Relaxed surfaces of PtRuAl2 (P4/mmm)

Miller indices refer to the conventional cell with roughly a = 4.2 Å, c = 3.1 Å. A slab's termination, or an adsorbate's site, needn't be the most stable one. Unless it was free, the lattice is the bulk crystal's, which may come from another functional.

A (111) slab (14 Al, 7 Pt and 7 Ru atoms), relaxed in r2SCAN:
28
Lattice="5.2129 0 0 1.8641 4.8682 0 0 0 27.2861" pbc="T T F"
Al 4.282 1.118 7.152
Al 2.575 3.599 7.152
Pt 5.208 3.583 7.246
Ru 1.649 1.134 7.331
Al 5.945 2.311 9.33
Al 4.284 4.725 9.33
Pt 3.36 2.311 9.376
Ru 6.882 4.734 9.424
Pt 1.499 1.031 11.498
Al 4.094 1.026 11.497
Al 2.422 3.457 11.497
Ru 5.024 3.456 11.514
Ru 3.159 2.173 13.643
Al 5.766 2.173 13.643
Al 4.091 4.607 13.643
Pt 6.698 4.607 13.643
Ru 1.295 0.891 15.772
Al 3.896 0.89 15.789
Al 2.224 3.321 15.789
Pt 4.82 3.315 15.788
Pt 2.958 2.035 17.91
Ru 6.513 4.48 17.862
Al 5.587 2.036 17.956
Al 3.899 4.489 17.956
Pt 1.11 0.764 20.04
Ru 4.67 3.212 19.955
Al 3.743 0.748 20.135
Al 2.037 3.228 20.135

A (100) slab (8 Al, 4 Pt and 4 Ru atoms), relaxed in r2SCAN with the first 8 atoms held:
16
Lattice="3.1173 0 0 0 4.1782 0 0 0 29.0436" pbc="T T F"
Pt 0 0 11.388
Al 1.559 2.089 11.388
Al 1.559 0 13.477
Ru 0 2.089 13.477
Pt 0 0 15.566
Al 1.559 2.089 15.566
Al 1.559 0 17.655
Ru 0 2.089 17.655
Pt 0 0 7.246
Al 1.559 2.089 7.172
Al 1.559 0 9.246
Ru 0 2.089 9.348
Pt 0 0 19.709
Al 1.559 2.089 19.783
Ru 0 2.089 21.751
Al 1.559 0 21.93

A (101) slab (24 Al, 12 Pt and 12 Ru atoms), relaxed in r2SCAN:
48
Lattice="5.2129 0 0 0 8.3564 0 0 0 29.411" pbc="T T F"
Al 4.214 6.267 7.348
Ru 1.698 6.267 7.444
Al 2.585 0.046 8.398
Al 2.585 4.132 8.398
Pt 5.141 4.2 8.495
Pt 5.141 8.335 8.495
Al 0.887 2.089 9.567
Ru 3.5 2.089 9.726
Al 0.864 6.267 9.732
Ru 3.466 6.267 9.839
Al 4.454 0.011 10.937
Al 4.454 4.167 10.937
Pt 1.829 0.017 10.962
Pt 1.829 4.162 10.962
Ru 0.185 2.089 12.226
Al 2.791 2.089 12.171
Ru 0.175 6.267 12.227
Al 2.763 6.267 12.235
Al 1.113 0 13.449
Al 1.113 4.178 13.449
Pt 3.717 0.003 13.457
Pt 3.717 4.175 13.457
Ru 2.06 2.089 14.693
Al 4.667 2.089 14.7
Ru 2.048 6.267 14.718
Al 4.653 6.267 14.711
Al 2.994 0 15.962
Pt 0.39 4.181 15.954
Al 2.994 4.178 15.962
Pt 0.39 8.353 15.954
Al 1.344 2.089 17.176
Ru 3.932 2.089 17.184
Al 1.317 6.267 17.24
Ru 3.922 6.267 17.185
Pt 2.279 4.195 18.449
Pt 2.279 8.34 18.449
Al 4.867 4.189 18.474
Al 4.867 8.345 18.474
Ru 0.641 2.089 19.572
Al 3.243 2.089 19.679
Ru 0.608 6.267 19.685
Al 3.22 6.267 19.844
Pt 4.18 0.022 20.916
Pt 4.18 4.156 20.916
Al 1.522 4.224 21.013
Al 1.522 8.31 21.013
Ru 2.41 2.089 21.967
Al 5.107 2.089 22.063

A (211) slab (28 Al, 14 Pt and 14 Ru atoms), relaxed in r2SCAN:
56
Lattice="5.2129 0 0 -2.2434 13.0272 0 0 0 25.6387" pbc="T T F"
Al 2.022 12.62 7.31
Ru -0.572 12.578 7.408
Al 0.331 10.297 7.999
Pt 1.426 3.791 8.137
Al 4.049 3.78 8.111
Pt 2.95 10.315 8.082
Al 2.347 1.565 8.717
Al -1.321 8.059 8.733
Ru 4.927 1.5 8.834
Ru 1.256 8.097 8.918
Pt -0.362 5.784 9.521
Al 2.232 5.758 9.469
Al -1.547 12.246 9.65
Pt 1.062 12.25 9.713
Al 0.531 3.463 10.414
Al 2.018 9.966 10.419
Ru 3.153 3.463 10.455
Ru -0.593 9.976 10.487
Pt 1.46 1.164 11.221
Al 4.066 1.159 11.211
Pt 3.012 7.634 11.192
Al 0.384 7.659 11.199
Ru 1.323 5.365 12.014
Al 3.941 5.371 11.951
Al 0.139 11.886 12.066
Ru 2.755 11.888 12.052
Pt -0.379 3.07 12.819
Al 2.227 3.07 12.819
Al -1.501 9.584 12.819
Pt 1.105 9.584 12.819
Ru 3.132 0.775 13.625
Ru -0.544 7.28 13.587
Al 2.072 7.281 13.572
Al 0.513 0.769 13.687
Al 0.388 4.981 14.428
Pt 2.994 4.976 14.417
Pt -0.801 11.534 14.447
Al 1.827 11.509 14.439
Ru 1.302 2.677 15.184
Al 3.924 2.677 15.224
Al 0.193 9.202 15.219
Ru 2.804 9.191 15.152
Pt 1.149 6.918 15.925
Al 3.758 6.922 15.989
Pt 4.816 0.357 16.118
Al 2.222 0.382 16.169
Ru 0.955 11.07 16.721
Ru -0.473 4.64 16.804
Al 2.107 4.575 16.922
Al -1.681 11.108 16.906
Pt 3.028 2.35 17.502
Al 0.405 2.361 17.527
Pt -0.739 8.853 17.556
Al 1.88 8.871 17.639
Ru 2.783 6.59 18.231
Al 0.189 6.548 18.329
